Relaxed structures from a DFT study of Sb substituting for Si at the coincidence interface of B20 CoSi(001) with O-terminated α-quartz SiO2(0001)

They can include metastable forms and reference structures, such as a clean host or a free molecule. Learned potentials proposed many of the starting structures, and made any amorphous part.

A periodic cell (Co81O84SbSi115), relaxed in r2SCAN with the first 53 atoms held:
281
Lattice="8.7644 0 0 -4.3822 17.5288 0 0.4487 0.4788 22.386" pbc="T T T"
Si 4.961 2.106 0.055
Si 5.24 7.024 0.192
Co 1.742 8.999 0.379
Si 0.798 11.449 0.407
Si 0.875 2.585 0.453
Si -3.545 15.672 0.505
Si 0.904 15.664 0.513
Co 1.72 0.313 0.612
Co 6.08 4.742 0.554
Co 1.71 4.808 0.555
Si 0.775 6.864 0.585
Co 6.117 9.206 0.722
Co 1.696 13.531 0.729
Co 6.09 0.322 0.773
Co -2.66 13.545 0.801
Si -0.496 4.602 1.247
Si 8.269 0.207 1.279
Si -0.508 8.976 1.32
Si 3.877 13.313 1.329
Si 3.868 0.141 1.441
Co 3.057 2.437 1.383
Si 3.843 4.599 1.356
Co -1.408 6.84 1.446
Co 3.075 6.915 1.446
Si 3.875 9.056 1.356
Co -1.292 11.284 1.366
Si -0.504 13.457 1.439
Co 7.423 2.461 1.516
Co 2.893 11.208 1.535
Co -1.381 15.606 1.588
Co 3.031 15.618 1.562
Si 5.923 9.866 20.24
Si 1.779 1.91 20.289
Si 1.935 6.838 20.293
Si 1.665 12.05 20.29
Si -2.712 14.77 20.303
Si 1.408 17.558 20.334
Si 5.902 5.007 20.362
O 5.599 11.293 20.96
O 2.257 5.487 21.055
O 2.32 0.68 21.152
O 5.605 1.396 21.216
O 0.958 2.953 21.24
O -2.026 13.551 21.185
O 5.63 6.295 21.336
O 5.339 15.816 21.296
O 1.158 16.252 21.252
O 1.503 8 21.426
O 6.083 8.739 21.401
O 1.635 10.843 21.438
O 1.351 13.187 21.415
O 6.093 3.86 21.544
Si -2.283 12.115 22.076
Co 0.838 1.569 2.688
Co 5.193 1.592 2.738
Si 1.711 3.799 2.692
Si 6.038 3.795 2.657
Co 0.844 5.943 2.709
Co 5.186 5.953 2.686
Si 1.692 8.201 2.691
Si 6.042 8.174 2.727
Co 0.759 10.287 2.692
Co 5.2 10.34 2.789
Si -2.732 12.515 2.776
Si 1.662 12.568 2.791
Co 0.806 14.727 2.839
Co 5.153 14.712 2.781
Si -2.721 16.947 2.784
Si 1.689 16.945 2.812
Si -1.326 5.95 3.524
Si 3.07 5.976 3.544
Si -1.351 10.359 3.541
Si 3.054 1.593 3.56
Si 7.446 1.594 3.571
Co -0.402 3.727 3.598
Co 3.938 3.717 3.609
Co -0.436 8.1 3.614
Co 3.942 8.118 3.636
Si 3.048 10.356 3.583
Si -1.349 14.737 3.643
Si 3.042 14.735 3.633
Co -0.457 12.485 3.67
Co 3.914 12.483 3.683
Co -0.449 16.879 3.698
Co 3.945 16.889 3.676
Co 1.74 0.281 4.938
Co 6.136 0.269 4.944
Si 5.265 2.403 4.945
Co 1.77 4.633 4.88
Co 6.137 4.626 4.865
Si 0.897 6.781 4.92
Si 5.261 6.766 4.916
Co 1.741 9.034 4.885
Co 6.107 9.028 4.892
Co -2.658 13.413 4.942
Si 0.88 2.407 4.958
Si 0.862 11.168 4.958
Si 5.247 11.177 4.987
Co 1.734 13.404 4.966
Si -3.535 15.564 5.009
Si 0.869 15.568 5.028
Si -0.483 4.596 5.726
Co -1.36 6.833 5.744
Si -0.518 8.993 5.731
Si 3.865 0.218 5.833
Si 8.246 0.213 5.825
Co 3.025 2.436 5.842
Co 7.405 2.457 5.813
Si 3.899 4.581 5.752
Co 3.029 6.826 5.808
Si 3.875 8.978 5.769
Co -1.376 11.229 5.839
Co 2.973 11.227 5.849
Si -0.509 13.374 5.806
Si 3.867 13.358 5.819
Co -1.391 15.638 5.859
Co 2.997 15.621 5.878
Co 0.767 1.537 7.105
Co 5.213 1.519 7.079
Si 1.722 3.745 7.147
Co 0.871 5.905 7.055
Co 5.221 5.918 7.056
Si 1.718 8.132 7.135
Si 6.08 8.167 7.08
Co 0.829 10.247 7.059
Co 5.169 10.294 7.106
Co 0.823 14.69 7.128
Co 5.149 14.711 7.145
Si 6.1 3.723 7.177
Si -2.723 12.546 7.195
Si -2.726 16.922 7.21
Si 1.65 12.491 7.346
Si 1.683 16.952 7.292
Co 3.946 3.737 7.949
Si -1.226 6.034 7.863
Co -0.418 8.119 7.93
Si 3.006 10.296 7.932
Si -1.365 14.679 7.875
Si 2.951 14.653 7.947
Si 7.396 1.535 8.014
Si 3.152 1.57 8.042
Co -0.388 3.753 7.95
Si 3.076 5.943 7.97
Co 3.918 8.074 8.048
Si -1.227 10.436 8.023
Co 3.906 12.481 8.011
Co -0.534 12.591 8.026
Co -0.442 16.853 8.147
Co 3.888 16.897 8.116
Co 6.339 4.796 9.129
Co 1.672 0.356 9.214
Co 6.165 9.08 9.161
Co 1.718 4.651 9.302
Si 5.402 6.867 9.256
Co -2.739 13.387 9.337
Si 0.859 6.814 9.416
Co 1.786 8.924 9.381
Co 0.699 11.112 9.434
Si 5.253 11.134 9.444
Co 1.677 15.947 9.409
Si 0.762 2.429 9.524
Co 5.458 0.796 9.615
Co 1.885 13.318 9.603
Si -2.715 15.696 9.725
Co 3.937 14.993 9.832
Co 7.148 2.682 9.874
Co -0.524 14.876 9.906
Si -0.48 9.15 9.998
Co 2.944 11.081 9.98
Co 3.046 2.345 10.095
Co -1.271 7.036 10.129
Si 4.043 9.045 10.146
Si -0.443 4.744 10.159
Si 3.159 17.468 10.222
Sb 4.267 4.565 10.266
Co 2.953 6.724 10.28
Si -0.816 12.606 10.364
Si -0.88 17.502 10.463
Si 4.071 12.921 10.588
Si 1.683 14.731 11.276
Si 1.601 10.017 11.401
Si 5.647 1.961 11.451
Si 1.852 5.123 11.481
O 4.038 8.073 11.575
O 3.837 17.643 11.731
O 0.165 4.954 11.914
O -1.184 12.184 11.934
O 7.124 6.842 11.982
O 0.171 14.956 11.985
O -1.155 17.139 12.081
O 4.223 2.479 12.163
O 0.118 9.951 12.174
O 4.301 12.764 12.218
O 2.554 14.709 12.667
O 6.569 1.824 12.808
O 2.466 4.36 12.793
O 2.464 9.707 12.777
Si -0.73 5.996 12.943
Si -0.572 11.163 13.031
Si -0.472 16.032 13.049
Si 7.911 0.945 13.097
Si 3.59 8.592 13.075
Si 3.657 13.73 13.338
Si 3.609 3.372 13.389
O 0.379 1.884 13.578
O 0.427 6.822 13.708
O 4.82 9.266 13.831
O 0.515 11.986 13.894
O 0.642 16.791 13.919
O 7.285 5.007 13.969
O 2.983 7.38 13.956
O -1.616 10.423 13.988
O 4.795 14.657 13.967
O -1.442 15.215 14.038
O 4.742 4.261 14.086
O 3.164 17.472 14.31
O 2.904 2.33 14.377
O 2.98 12.808 14.468
Si 1.617 7.035 14.773
Si 6.026 9.636 14.824
Si 1.391 2.002 14.851
Si 6.085 4.554 14.943
Si -2.668 14.618 14.902
Si 1.78 17.052 15.032
Si 1.61 12.212 15.062
O -2.396 13.111 15.443
O 6.564 8.267 15.509
O 1.413 0.569 15.558
O 1.841 5.687 15.616
O 6.51 3.208 15.715
O 1.226 8.259 15.747
O 1.969 10.801 15.742
O 2.078 15.683 15.825
O 0.984 3.184 15.872
O 5.658 0.709 16.015
O 5.787 5.757 15.977
O 5.534 10.642 15.987
O 1.032 13.264 16.153
O -2.963 15.521 16.194
Si 6.1 7.196 16.64
Si 1.481 9.568 16.65
Si 5.886 12.09 16.614
Si 1.419 4.527 16.665
Si 6.016 2.093 16.783
Si -3.024 17.027 16.752
Si 1.474 14.64 16.898
O 4.73 7.708 17.326
O 4.533 12.597 17.331
O 0.097 9.981 17.37
O 4.72 2.664 17.548
O 0.109 4.964 17.497
O 2.702 4.337 17.624
O 0.171 15.3 17.566
O -1.696 17.245 17.638
O 4.358 17.175 17.573
O 7.276 7.049 17.741
O 2.627 9.278 17.738
O -1.675 11.935 17.694
O 7.224 1.83 17.814
O 2.622 14.322 17.99
Si 3.822 8.456 18.428
Si -0.63 10.947 18.434
Si 3.793 3.557 18.527
Si -0.536 6.007 18.545
Si 3.789 13.353 18.546
Si -0.659 16.347 18.483
Si 8.177 0.778 18.593
O 0.709 1.548 19.125
O 0.357 17.428 19.12
O 4.732 9.518 19.236
O 0.467 11.835 19.231
O 4.749 4.623 19.319
O 0.65 6.8 19.286
O 4.91 14.185 19.335
O 3.208 7.386 19.453
O -1.432 9.997 19.47
O 3.058 12.263 19.514
O -1.496 15.435 19.509
O 3.052 2.629 19.587
O 7.301 5.197 19.599
O 2.916 17.589 19.742

A periodic cell (Co81O84SbSi115), relaxed in r2SCAN with the first 53 atoms held:
281
Lattice="8.7644 0 0 -4.3822 17.5288 0 0.4487 0.4788 22.386" pbc="T T T"
Si 4.961 2.106 0.055
Si 5.24 7.024 0.192
Co 1.742 8.999 0.379
Si 0.798 11.449 0.407
Si 0.875 2.585 0.453
Si -3.545 15.672 0.505
Si 0.904 15.664 0.513
Co 1.72 0.313 0.612
Co 6.08 4.742 0.554
Co 1.71 4.808 0.555
Si 0.775 6.864 0.585
Co 6.117 9.206 0.722
Co 1.696 13.531 0.729
Co 6.09 0.322 0.773
Co -2.66 13.545 0.801
Si -0.496 4.602 1.247
Si 8.269 0.207 1.279
Si -0.508 8.976 1.32
Si 3.877 13.313 1.329
Si 3.868 0.141 1.441
Co 3.057 2.437 1.383
Si 3.843 4.599 1.356
Co -1.408 6.84 1.446
Co 3.075 6.915 1.446
Si 3.875 9.056 1.356
Co -1.292 11.284 1.366
Si -0.504 13.457 1.439
Co 7.423 2.461 1.516
Co 2.893 11.208 1.535
Co -1.381 15.606 1.588
Co 3.031 15.618 1.562
Si 5.923 9.866 20.24
Si 1.779 1.91 20.289
Si 1.935 6.838 20.293
Si 1.665 12.05 20.29
Si -2.712 14.77 20.303
Si 1.408 17.558 20.334
Si 5.902 5.007 20.362
O 5.599 11.293 20.96
O 2.257 5.487 21.055
O 2.32 0.68 21.152
O 5.605 1.396 21.216
O 0.958 2.953 21.24
O -2.026 13.551 21.185
O 5.63 6.295 21.336
O 5.339 15.816 21.296
O 1.158 16.252 21.252
O 1.503 8 21.426
O 6.083 8.739 21.401
O 1.635 10.843 21.438
O 1.351 13.187 21.415
O 6.093 3.86 21.544
Si -2.283 12.115 22.076
Co 0.839 1.567 2.686
Co 5.191 1.591 2.736
Si 1.707 3.799 2.69
Si 6.036 3.794 2.653
Co 0.838 5.942 2.71
Co 5.183 5.952 2.685
Si 1.687 8.197 2.693
Si 6.039 8.168 2.728
Co 0.756 10.282 2.692
Co 5.198 10.331 2.789
Si -2.732 12.504 2.766
Si 1.661 12.564 2.793
Co 0.809 14.725 2.843
Co 5.154 14.713 2.777
Si -2.718 16.948 2.782
Si 1.689 16.943 2.813
Si -1.331 5.948 3.525
Si 3.064 5.974 3.541
Si -1.354 10.348 3.543
Si 3.054 1.593 3.56
Si 7.446 1.595 3.568
Co -0.404 3.727 3.596
Co 3.933 3.717 3.603
Co -0.444 8.091 3.619
Co 3.938 8.111 3.637
Si 3.043 10.343 3.582
Si -1.342 14.736 3.642
Si 3.042 14.731 3.632
Co -0.455 12.472 3.673
Co 3.915 12.464 3.662
Co -0.447 16.878 3.703
Co 3.947 16.893 3.673
Co 1.744 0.282 4.937
Co 6.138 0.277 4.941
Si 5.26 2.408 4.937
Co 1.757 4.633 4.875
Co 6.13 4.627 4.859
Si 0.88 6.773 4.929
Si 5.254 6.761 4.921
Co 1.732 9.023 4.889
Co 6.103 9.013 4.898
Co -2.635 13.387 4.916
Si 0.877 2.404 4.954
Si 0.856 11.152 4.965
Si 5.248 11.159 4.986
Co 1.739 13.391 4.976
Si -3.514 15.566 4.98
Si 0.872 15.566 5.035
Si -0.495 4.594 5.729
Si 3.889 4.579 5.739
Si -0.533 8.967 5.743
Si 3.863 0.223 5.84
Si 8.257 0.222 5.828
Co 3.018 2.434 5.838
Co 7.403 2.463 5.801
Co -1.377 6.809 5.769
Co 3.018 6.82 5.802
Si 3.867 8.962 5.771
Co -1.376 11.207 5.844
Si 3.896 13.327 5.765
Si -0.516 13.359 5.813
Co 3 15.649 5.848
Co 2.97 11.202 5.853
Co -1.385 15.644 5.864
Co 5.233 14.678 7.047
Co 0.784 1.545 7.109
Co 5.212 1.542 7.066
Si 1.701 3.738 7.127
Co 0.838 5.895 7.069
Co 5.208 5.902 7.065
Si 1.698 8.108 7.143
Si 6.063 8.133 7.106
Co 0.808 10.212 7.072
Co 5.168 10.261 7.105
Co 0.771 14.682 7.12
Si 6.098 3.738 7.169
Si -2.705 12.528 7.203
Si -2.709 16.931 7.238
Si 1.605 12.426 7.344
Si 1.679 16.987 7.295
Co 3.954 3.745 7.924
Si 3.056 5.939 7.936
Si -1.292 5.979 7.925
Co -0.449 8.073 7.939
Si 2.993 10.26 7.945
Si -1.367 14.691 7.919
Si 7.39 1.573 7.975
Co -0.411 3.764 7.964
Si -1.25 10.409 8.038
Co 3.929 12.378 7.975
Co -0.553 12.571 8.05
Si 3.178 1.603 8.085
Co 3.908 8.059 8.053
Sb 3.037 14.655 8.14
Co -0.427 16.88 8.152
Co 3.916 16.985 8.17
Co 1.718 0.387 9.246
Co 6.182 4.712 9.21
Co 6.141 9.049 9.181
Co 1.722 4.641 9.265
Si 5.317 6.79 9.336
Si 0.841 6.792 9.424
Co 1.769 8.899 9.396
Co 0.678 11.076 9.442
Co -2.762 13.417 9.363
Si 0.802 2.434 9.538
Si 5.238 11.128 9.475
Co 5.399 0.924 9.6
Co 1.655 16.171 9.578
Co 1.762 13.233 9.765
Si -2.703 15.738 9.811
Co 7.229 2.637 9.889
Si 4.05 4.67 9.933
Si -0.497 9.102 9.991
Co 2.925 11.07 9.998
Co -0.536 14.972 9.958
Co 3.115 2.53 10.113
Co -1.309 6.983 10.134
Si 7.615 0.237 10.241
Si -0.485 4.725 10.168
Co 2.995 6.677 10.223
Si 4.022 9.031 10.155
Co 3.948 15.163 10.226
Si -0.764 12.673 10.382
Si -0.845 17.556 10.501
Si 4.049 12.936 10.632
Si 5.685 2.157 11.416
Si 1.92 5.101 11.416
Si 1.597 9.995 11.42
Si 1.631 14.781 11.351
O 4.045 8.062 11.582
O 3.831 17.74 11.8
O 0.226 4.944 11.887
O -1.158 12.226 11.938
O 4.247 2.737 12.03
O 7.146 6.794 11.994
O 0.132 15.008 12.072
O -1.118 17.248 12.131
O 0.131 9.985 12.208
O 4.255 12.726 12.264
O 2.537 14.717 12.724
O 6.512 1.914 12.828
O 2.538 4.531 12.806
O 2.475 9.694 12.787
Si -0.668 5.971 12.937
Si -0.551 11.21 13.043
Si 7.869 1.055 13.145
Si 3.619 8.597 13.082
Si -0.483 16.122 13.11
Si 3.649 3.493 13.354
Si 3.649 13.73 13.373
O 0.341 1.994 13.62
O 0.477 6.832 13.68
O 4.856 9.29 13.809
O 0.537 12.035 13.904
O 4.81 14.666 13.946
O 7.37 4.986 13.988
O 3.028 7.4 13.99
O -1.602 10.485 14.007
O 0.644 16.855 13.98
O 4.798 4.302 14.108
O -1.465 15.323 14.1
O 2.914 2.396 14.262
O 3.148 17.577 14.362
O 2.998 12.838 14.539
Si 1.432 2.054 14.827
Si 1.644 7.053 14.771
Si 6.038 9.683 14.823
Si -2.687 14.671 14.926
Si 6.148 4.577 14.955
Si 1.611 12.243 15.093
Si 1.785 17.104 15.089
O 1.499 0.604 15.505
O 6.578 8.326 15.531
O -2.387 13.172 15.477
O 1.858 5.71 15.624
O 6.539 3.228 15.741
O 1.225 8.276 15.736
O 1.955 10.825 15.763
O 2.097 15.719 15.848
O 1.064 3.195 15.908
O 5.854 5.796 15.97
O 5.515 10.692 15.97
O 5.66 0.737 16.096
O 1.023 13.297 16.176
O -3.04 15.572 16.204
Si 6.115 7.237 16.646
Si 5.88 12.127 16.62
Si 1.422 4.567 16.682
Si 1.473 9.577 16.653
Si -3.041 17.094 16.725
Si 5.999 2.146 16.822
Si 1.47 14.676 16.912
O 4.724 7.718 17.315
O 4.522 12.626 17.332
O 0.086 9.983 17.372
O 4.67 2.733 17.513
O 0.078 5 17.463
O 4.314 17.306 17.486
O 0.157 15.346 17.553
O 2.667 4.417 17.694
O 2.618 9.28 17.742
O -1.685 11.942 17.703
O -1.737 17.268 17.658
O 7.27 7.097 17.771
O 7.168 1.922 17.908
O 2.606 14.348 18.016
Si 3.818 8.459 18.426
Si -0.636 10.952 18.436
Si 3.767 3.593 18.541
Si -0.546 6.026 18.543
Si -0.681 16.373 18.485
Si 8.149 0.831 18.593
Si 3.777 13.371 18.552
O 0.699 1.559 19.134
O 0.337 17.445 19.134
O 4.733 9.518 19.234
O 0.465 11.837 19.232
O 4.74 4.636 19.334
O 0.65 6.796 19.287
O 4.902 14.195 19.342
O 3.207 7.389 19.453
O -1.431 10.001 19.474
O 3.055 12.268 19.513
O -1.498 15.436 19.506
O 3.05 2.629 19.584
O 7.295 5.2 19.589
O 2.91 17.58 19.723

A periodic cell (Co81O84SbSi115, net moment 22.5 μB), relaxed in r2SCAN with the first 53 atoms held:
281
Lattice="8.7644 0 0 -4.3822 17.5288 0 0.4487 0.4788 22.386" pbc="T T T"
Si 4.961 2.106 0.055
Si 5.24 7.024 0.192
Co 1.742 8.999 0.379
Si 0.798 11.449 0.407
Si 0.875 2.585 0.453
Si -3.545 15.672 0.505
Si 0.904 15.664 0.513
Co 1.72 0.313 0.612
Co 6.08 4.742 0.554
Co 1.71 4.808 0.555
Si 0.775 6.864 0.585
Co 6.117 9.206 0.722
Co 1.696 13.531 0.729
Co 6.09 0.322 0.773
Co -2.66 13.545 0.801
Si -0.496 4.602 1.247
Si 8.269 0.207 1.279
Si -0.508 8.976 1.32
Si 3.877 13.313 1.329
Si 3.868 0.141 1.441
Co 3.057 2.437 1.383
Si 3.843 4.599 1.356
Co -1.408 6.84 1.446
Co 3.075 6.915 1.446
Si 3.875 9.056 1.356
Co -1.292 11.284 1.366
Si -0.504 13.457 1.439
Co 7.423 2.461 1.516
Co 2.893 11.208 1.535
Co -1.381 15.606 1.588
Co 3.031 15.618 1.562
Si 5.923 9.866 20.24
Si 1.779 1.91 20.289
Si 1.935 6.838 20.293
Si 1.665 12.05 20.29
Si -2.712 14.77 20.303
Si 1.408 17.558 20.334
Si 5.902 5.007 20.362
O 5.599 11.293 20.96
O 2.257 5.487 21.055
O 2.32 0.68 21.152
O 5.605 1.396 21.216
O 0.958 2.953 21.24
O -2.026 13.551 21.185
O 5.63 6.295 21.336
O 5.339 15.816 21.296
O 1.158 16.252 21.252
O 1.503 8 21.426
O 6.083 8.739 21.401
O 1.635 10.843 21.438
O 1.351 13.187 21.415
O 6.093 3.86 21.544
Si -2.283 12.115 22.076
Co 0.814 1.562 2.701
Si 1.702 3.795 2.695
Si 6.034 3.769 2.686
Co 0.806 5.921 2.731
Co 5.17 5.912 2.712
Si 6.026 8.15 2.741
Si 1.687 8.173 2.702
Co 0.771 10.277 2.664
Co 5.182 1.573 2.759
Co 5.174 10.337 2.785
Si -2.738 12.515 2.772
Si 1.657 12.561 2.792
Co 5.145 14.706 2.801
Si -2.724 16.949 2.79
Si 1.687 16.934 2.807
Co 0.789 14.713 2.851
Si -1.337 5.958 3.533
Si -1.367 10.349 3.529
Si 3.034 1.591 3.568
Si 7.438 1.591 3.579
Co 3.933 3.71 3.628
Si 3.043 5.97 3.551
Co -0.435 8.108 3.626
Co 3.928 8.104 3.638
Si 3.034 10.343 3.58
Si -1.36 14.735 3.642
Si 3.033 14.738 3.629
Co -0.418 3.71 3.651
Co -0.448 12.47 3.668
Co 3.903 12.485 3.706
Co -0.433 16.885 3.712
Co 3.929 16.884 3.714
Co 1.722 0.282 4.95
Co 6.133 0.286 4.946
Co 1.737 4.635 4.882
Co 6.135 4.629 4.856
Si 0.86 6.772 4.943
Si 5.239 6.768 4.933
Co 1.717 9.05 4.883
Co 6.089 9.021 4.89
Co -2.677 13.417 4.935
Si 0.868 2.399 4.988
Si 5.24 2.414 4.968
Si 0.834 11.158 4.973
Si 5.239 11.169 4.98
Co 1.733 13.408 4.962
Si -3.544 15.562 5.027
Si 0.847 15.566 5.051
Si -0.543 8.99 5.75
Co 3.003 2.437 5.85
Co 7.369 2.467 5.831
Si -0.503 4.608 5.774
Si 3.866 4.589 5.76
Co -1.384 6.833 5.768
Co 2.99 6.834 5.8
Si 3.852 8.962 5.773
Co -1.392 11.215 5.825
Si -0.516 13.357 5.8
Si 3.865 13.371 5.832
Co -1.399 15.627 5.848
Si 3.843 0.212 5.857
Si 8.241 0.228 5.877
Co 2.941 11.239 5.858
Co 2.961 15.64 5.884
Co 0.783 1.539 7.149
Co 5.211 1.508 7.081
Co 0.839 5.924 7.086
Co 5.185 5.918 7.054
Si 6.045 8.146 7.103
Co 0.818 10.243 7.079
Co 5.131 10.287 7.094
Si 6.097 3.749 7.214
Si 1.691 3.756 7.166
Si 1.691 8.13 7.157
Si -2.739 12.522 7.175
Co 0.825 14.666 7.168
Co 5.139 14.71 7.184
Si -2.73 16.917 7.238
Si 1.651 12.473 7.396
Si 1.682 16.951 7.366
Si -1.393 14.63 7.817
Co 3.945 3.766 7.948
Si -1.293 6.028 7.913
Si 3.047 5.963 7.947
Co -0.456 8.126 7.946
Co -0.417 3.807 7.986
Co 3.889 8.087 8.05
Si 2.995 10.297 7.96
Si -1.271 10.401 7.996
Co 3.916 12.458 7.998
Co -0.551 12.553 8.007
Si 2.971 14.666 7.961
Si 3.167 1.605 8.052
Si 7.398 1.578 8.065
Co -0.457 16.774 8.221
Co 3.886 16.936 8.168
Co 6.161 4.819 9.191
Co 6.12 9.069 9.166
Co 1.818 0.329 9.255
Co 1.734 4.696 9.319
Si 5.295 6.859 9.342
Co -2.736 13.364 9.342
Si 0.824 6.85 9.449
Co 1.738 8.954 9.375
Si 5.227 11.115 9.449
Co 0.663 11.149 9.515
Co 1.691 15.896 9.477
Co 5.63 0.778 9.629
Co 1.978 13.348 9.602
Si -2.56 15.677 9.653
Co -0.275 14.454 9.763
Co 4.077 15.042 9.849
Co 7.019 2.842 9.905
Sb 0.776 2.398 10.013
Si 4.068 4.752 9.956
Si -0.526 9.155 10.022
Co 2.965 11.076 10.018
Co 3.377 2.517 10.134
Co -1.333 7.053 10.147
Si -0.537 4.869 10.198
Si 4.012 9.054 10.164
Co 2.981 6.738 10.257
Si 3.176 17.312 10.339
Si -1.084 12.301 10.398
Si -0.694 17.578 10.461
Si 4.086 12.897 10.619
Si 1.632 14.681 11.336
Si 5.738 2.062 11.468
Si 1.906 5.197 11.468
Si 1.643 10.048 11.464
O 4.035 8.069 11.585
O 3.831 17.587 11.832
O 0.211 5.044 11.924
O 7.103 6.858 12.027
O -1.338 12.047 12.015
O -1.025 17.065 12.015
O 4.275 2.636 12.071
O 0.169 14.798 12.122
O 4.375 12.825 12.245
O 0.179 9.958 12.264
O 2.621 14.746 12.637
O 2.536 4.481 12.786
O 2.515 9.708 12.829
O 6.531 1.778 12.881
Si -0.708 6.044 12.973
Si 3.631 8.583 13.1
Si -0.57 11.129 13.107
Si -0.441 15.979 13.074
Si 7.89 0.93 13.172
Si 3.65 3.452 13.348
Si 3.677 13.755 13.36
O 0.368 1.887 13.596
O 0.442 6.894 13.724
O 4.89 9.243 13.822
O 0.484 12.054 13.905
O 7.344 5.035 14.016
O 3.019 7.384 13.995
O 0.662 16.753 13.951
O 4.793 4.279 14.091
O -1.527 10.367 14.128
O 4.765 14.692 14.05
O -1.482 15.261 14.063
O 2.912 2.367 14.27
O 3.174 17.482 14.406
O 2.959 12.818 14.451
Si 1.433 2.009 14.828
Si 1.638 7.05 14.792
Si 6.043 9.61 14.878
Si -2.676 14.636 14.948
Si 6.129 4.557 14.961
Si 1.595 12.232 15.066
Si 1.773 17.046 15.085
O 1.499 0.568 15.523
O -2.404 13.118 15.46
O 1.833 5.676 15.601
O 6.561 8.242 15.569
O 6.533 3.19 15.712
O 1.942 10.807 15.724
O 1.258 8.25 15.795
O 1.039 3.165 15.884
O 2.086 15.683 15.875
O 5.626 0.707 16.049
O 5.801 5.728 16.023
O 5.503 10.639 16.003
O 1.037 13.267 16.182
O -2.941 15.534 16.25
Si 5.869 12.089 16.623
Si 1.415 4.533 16.667
Si 6.081 7.171 16.686
Si 1.482 9.586 16.662
Si -3.008 17.062 16.749
Si 5.998 2.104 16.792
Si 1.464 14.641 16.935
O 4.695 7.692 17.33
O 4.512 12.609 17.328
O 0.093 9.99 17.377
O 4.693 2.701 17.522
O 0.083 4.963 17.471
O 4.351 17.243 17.524
O 0.149 15.31 17.57
O 2.68 4.376 17.654
O -1.694 11.932 17.706
O -1.707 17.283 17.671
O 7.187 1.855 17.849
O 7.241 7.04 17.804
O 2.633 9.328 17.754
O 2.599 14.323 18.04
Si 3.812 8.471 18.431
Si -0.633 10.957 18.442
Si 3.781 3.578 18.53
Si -0.67 16.363 18.492
Si 8.164 0.799 18.591
Si -0.538 5.99 18.555
Si 3.782 13.353 18.56
O 0.697 1.558 19.133
O 0.356 17.435 19.124
O 4.745 9.526 19.222
O 0.469 11.854 19.222
O 4.751 4.635 19.314
O 0.662 6.778 19.27
O 4.91 14.185 19.336
O 3.202 7.41 19.463
O -1.423 10.009 19.487
O 3.067 12.253 19.528
O -1.498 15.444 19.516
O 3.05 2.634 19.583
O 7.318 5.171 19.622
O 2.915 17.579 19.732
